Relaxed structures from a DFT study of a free-standing (11-20) film of 6 cation layers cut from α (corundum, R-3c) Al2O3; indexed on a 4.8 × 4.8 × 13.0 Å cell, at +2% biaxial strain, bare

They can include metastable forms, forms that only their symmetry keeps from distorting, and reference structures, such as a clean host or a free molecule. Many lattices were held, and may come from another functional. Learned potentials proposed many of the starting structures, and made any amorphous part.

A bulk crystal (Al2O3), relaxed in r2SCAN+rVV10 with the lattice of the film's plane held:
{"group": "C2/c", "cell": {"a": 8.391, "b": 4.696, "c": 5.22, "beta": 122.4}, "sites": [["Al", "8f", 0.1029, 0.251, 0.0544], ["O", "4e", 0, 0.4428, 0.25], ["O", "8f", 0.1532, 0.096, 0.7514]]}

A film (24 Al and 36 O atoms), relaxed in r2SCAN+rVV10:
60
Lattice="5.2201 0 0 0.7239 7.0849 0 0 0 27.5" pbc="T T F"
O 3.202 4.514 7.01
O 0.923 0.172 7.057
O 0.347 2.884 7.081
Al 2.073 3.209 7.595
Al 4.942 1.231 7.768
Al 2.708 6.131 7.782
Al 4.816 4.406 7.924
O 4.573 6.296 8.247
O 3.185 1.982 8.323
O 1.303 4.44 8.662
O 0.232 1.642 9.427
O 3.926 4.208 9.565
O 2.513 6.442 9.592
Al 4.301 6.065 10.142
Al 3.984 2.461 10.157
Al 1.632 1.029 10.31
Al 2.042 4.642 10.278
O 3.469 0.719 10.882
O 2.129 2.837 10.882
O 5.752 5.377 11.12
O 3.133 5.319 11.698
O 4.735 2.86 11.846
O 0.862 0.699 11.916
Al 4.265 1.071 12.571
Al 1.306 2.524 12.573
Al 4.616 4.603 12.553
Al 1.651 6.061 12.595
O 1.219 4.254 13.273
O 5.062 6.428 13.298
O 2.786 1.788 13.459
O 5.391 1.796 14.041
O 3.839 4.241 14.202
O 2.462 6.414 14.227
Al 1.651 1.06 14.927
Al 3.913 2.513 14.929
Al 2.03 4.608 14.905
Al 4.285 6.066 14.946
O 2.095 2.885 15.584
O 3.442 0.724 15.654
O 0.548 5.35 15.802
O 3.149 5.292 16.38
O 0.829 0.748 16.618
O 4.709 2.866 16.618
Al 1.325 2.556 17.191
Al 1.64 6.028 17.222
Al 4.194 1.123 17.343
Al 4.6 4.605 17.358
O 1.169 4.228 17.908
O 4.976 6.462 17.936
O 2.726 1.943 18.073
O 2.379 6.229 18.839
O 4.994 1.604 19.176
O 4.33 4.374 19.254
Al 4.087 6.265 19.577
Al 3.237 2.357 19.732
Al 0.976 4.541 19.717
Al 0.887 0.378 19.905
O 2.612 0.702 20.419
O 2.036 3.415 20.442
O 5.701 6.157 20.49

A film (24 Al and 36 O atoms), relaxed in r2SCAN+rVV10:
60
Lattice="5.2201 0 0 0.7239 7.0849 0 0 0 27.5" pbc="T T F"
O 3.149 5.314 6.997
O 0.809 0.708 7.239
O 4.767 2.839 7.239
Al 4.425 4.507 7.848
Al 1.874 6.123 7.848
Al 4.382 1.095 7.961
Al 1.194 2.451 7.961
O 1.216 4.249 8.507
O 5.084 6.381 8.505
O 2.788 1.773 8.716
O 5.398 1.773 9.441
O 2.489 6.409 9.55
O 3.811 4.223 9.551
Al 2.004 4.596 10.194
Al 4.296 6.035 10.193
Al 1.674 1.03 10.271
Al 3.905 2.517 10.273
O 3.475 0.692 10.943
O 2.103 2.853 10.944
O 5.76 5.319 11.117
O 3.152 5.318 11.687
O 0.862 0.684 11.888
O 4.716 2.862 11.889
Al 4.272 1.036 12.598
Al 1.303 2.506 12.597
Al 4.625 4.6 12.583
Al 1.676 6.036 12.576
O 1.227 4.237 13.292
O 5.078 6.398 13.309
O 2.787 1.764 13.48
O 5.395 1.768 14.05
O 3.844 4.226 14.221
O 2.471 6.396 14.229
Al 1.657 1.036 14.939
Al 3.912 2.495 14.942
Al 2.032 4.595 14.916
Al 4.291 6.046 14.962
O 2.098 2.868 15.597
O 3.448 0.703 15.668
O 0.553 5.334 15.817
O 3.152 5.277 16.393
O 0.834 0.728 16.63
O 4.712 2.847 16.63
Al 1.329 2.537 17.202
Al 1.643 6.009 17.236
Al 4.198 1.105 17.357
Al 4.604 4.586 17.372
O 1.172 4.209 17.921
O 4.98 6.443 17.95
O 2.73 1.925 18.086
O 2.382 6.21 18.853
O 4.997 1.584 19.189
O 4.332 4.355 19.267
Al 4.09 6.246 19.59
Al 3.239 2.337 19.744
Al 0.978 4.522 19.73
Al 0.889 0.358 19.919
O 2.615 0.683 20.432
O 2.038 3.395 20.456
O 5.704 6.138 20.503

A film (24 Al and 36 O atoms), relaxed in r2SCAN+rVV10:
60
Lattice="5.2201 0 0 0.7239 7.0849 0 0 0 27.5" pbc="T T F"
O 3.153 5.315 6.984
O 0.812 0.707 7.227
O 4.769 2.837 7.227
Al 4.428 4.506 7.834
Al 1.878 6.123 7.834
Al 4.385 1.094 7.949
Al 1.197 2.451 7.949
O 1.218 4.249 8.492
O 5.087 6.381 8.493
O 2.791 1.772 8.705
O 5.401 1.773 9.429
O 3.813 4.221 9.536
O 2.492 6.408 9.537
Al 2.007 4.595 10.18
Al 4.298 6.035 10.18
Al 1.675 1.028 10.26
Al 3.906 2.516 10.26
O 3.477 0.692 10.932
O 2.104 2.853 10.932
O 0.543 5.315 11.104
O 3.153 5.315 11.671
O 0.865 0.682 11.875
O 4.716 2.863 11.875
Al 4.279 1.034 12.585
Al 1.303 2.511 12.585
Al 4.626 4.6 12.566
Al 1.68 6.029 12.566
O 1.225 4.236 13.291
O 5.081 6.394 13.291
O 2.791 1.772 13.471
O 0.181 1.772 14.029
O 3.835 4.236 14.209
O 2.471 6.393 14.209
Al 1.669 1.034 14.914
Al 3.913 2.511 14.915
Al 2.016 4.6 14.934
Al 4.29 6.029 14.934
O 3.476 0.682 15.625
O 2.107 2.863 15.625
O 0.543 5.315 15.828
O 3.153 5.315 16.396
O 0.868 0.691 16.568
O 4.715 2.853 16.568
Al 4.286 1.028 17.24
Al 1.297 2.516 17.24
Al 4.618 4.595 17.32
Al 1.689 6.034 17.32
O 1.204 4.221 17.963
O 5.103 6.408 17.963
O 2.792 1.772 18.071
O 0.182 1.772 18.795
O 3.83 4.248 19.007
O 2.478 6.381 19.007
Al 1.776 1.094 19.551
Al 3.808 2.45 19.551
Al 1.819 4.506 19.666
Al 4.489 6.123 19.666
O 3.423 0.707 20.273
O 2.16 2.837 20.273
O 0.544 5.314 20.516

A film (24 Al and 36 O atoms), relaxed in r2SCAN+rVV10:
60
Lattice="5.2201 0 0 0.7239 7.0849 0 0 0 27.7" pbc="T T F"
O 3.139 5.28 7.025
O 0.798 0.673 7.27
O 4.755 2.803 7.27
Al 4.414 4.472 7.877
Al 1.864 6.088 7.876
Al 4.371 1.06 7.992
Al 1.183 2.416 7.992
O 1.205 4.215 8.535
O 5.072 6.347 8.535
O 2.777 1.739 8.748
O 5.387 1.738 9.472
O 3.799 4.188 9.579
O 2.478 6.374 9.579
Al 1.992 4.561 10.223
Al 4.284 6.001 10.223
Al 1.661 0.994 10.303
Al 3.892 2.483 10.303
O 3.463 0.658 10.974
O 2.09 2.82 10.976
O 5.748 5.281 11.147
O 3.139 5.282 11.715
O 0.852 0.646 11.918
O 4.702 2.83 11.918
Al 4.266 1 12.626
Al 1.289 2.478 12.631
Al 4.611 4.567 12.611
Al 1.666 5.993 12.609
O 1.209 4.205 13.336
O 5.067 6.362 13.336
O 2.776 1.734 13.512
O 5.384 1.736 14.069
O 3.82 4.207 14.254
O 2.458 6.355 14.257
Al 3.892 2.476 14.949
Al 1.646 0.991 14.958
Al 2 4.578 14.983
Al 4.279 6.002 14.979
O 3.451 0.652 15.676
O 2.087 2.836 15.651
O 5.746 5.286 15.879
O 3.145 5.272 16.462
O 0.844 0.653 16.606
O 4.702 2.827 16.59
Al 1.264 2.485 17.24
Al 4.26 1.001 17.297
Al 4.64 4.573 17.328
Al 1.71 6 17.438
O 1.223 4.202 18.003
O 5.066 6.378 18.036
O 2.723 1.786 18.102
O 5.285 1.69 18.808
O 2.521 6.436 19.029
O 4.211 4.076 19.13
Al 1.606 1.08 19.589
Al 3.593 2.462 19.576
Al 4.283 6.285 19.722
Al 0.846 4.201 19.793
O 1.87 2.856 20.274
O 3.262 0.849 20.378
O 5.553 5.572 20.675
